Relaxed structures: P63/mmc Ho(10-10) on P-1 CaGe2O5(10-1)

6 cells of Ho(10-10) on 3 of CaGe2O5(10-1), with [0001] along [010]; the film is strained by +1.4% and −3.4% in the plane and +0.5% along its normal. The learned potential PET-MAD placed the film on the substrate, for up to three pairs of terminations. DFT then relaxed up to 6 Å on each side of the interface, with the rest of the substrate held and the rest of the film rigid, and the same atoms of each slab alone.

The strained slab of P63/mmc Ho(10-10) alone (Ho48), relaxed in r2SCAN+rVV10:
48
Lattice="5.5257 0 0 1.001 21.2041 0 0 0 24" pbc="T T F"
Ho 3.003 0.696 6.859
Ho 3.17 4.23 6.859
Ho 3.337 7.764 6.859
Ho 3.503 11.298 6.859
Ho 3.67 14.832 6.859
Ho 3.837 18.366 6.859
Ho 0.324 2.463 8.02
Ho 0.49 5.997 8.019
Ho 0.657 9.531 8.019
Ho 0.824 13.065 8.019
Ho 0.991 16.599 8.019
Ho 1.157 20.133 8.019
Ho 3.087 2.463 9.854
Ho 3.253 5.997 9.854
Ho 3.42 9.531 9.854
Ho 3.587 13.065 9.854
Ho 3.754 16.599 9.854
Ho 3.92 20.133 9.854
Ho 0.241 0.696 11.004
Ho 0.407 4.23 11.004
Ho 0.574 7.764 11.003
Ho 0.741 11.298 11.003
Ho 0.908 14.832 11.003
Ho 1.075 18.366 11.003
Ho 3.005 0.694 13.071
Ho 3.172 4.228 13.071
Ho 3.339 7.762 13.071
Ho 3.506 11.296 13.071
Ho 3.672 14.83 13.071
Ho 3.839 18.364 13.071
Ho 0.326 2.464 14.194
Ho 0.492 5.998 14.194
Ho 0.659 9.532 14.194
Ho 0.826 13.066 14.194
Ho 0.993 16.6 14.194
Ho 1.16 20.134 14.194
Ho 3.084 2.459 16.161
Ho 3.251 5.993 16.161
Ho 3.418 9.527 16.161
Ho 3.584 13.061 16.161
Ho 3.751 16.595 16.161
Ho 3.918 20.129 16.161
Ho 0.236 0.694 17.322
Ho 0.403 4.228 17.322
Ho 0.57 7.761 17.322
Ho 0.737 11.296 17.322
Ho 0.903 14.83 17.322
Ho 1.07 18.364 17.322
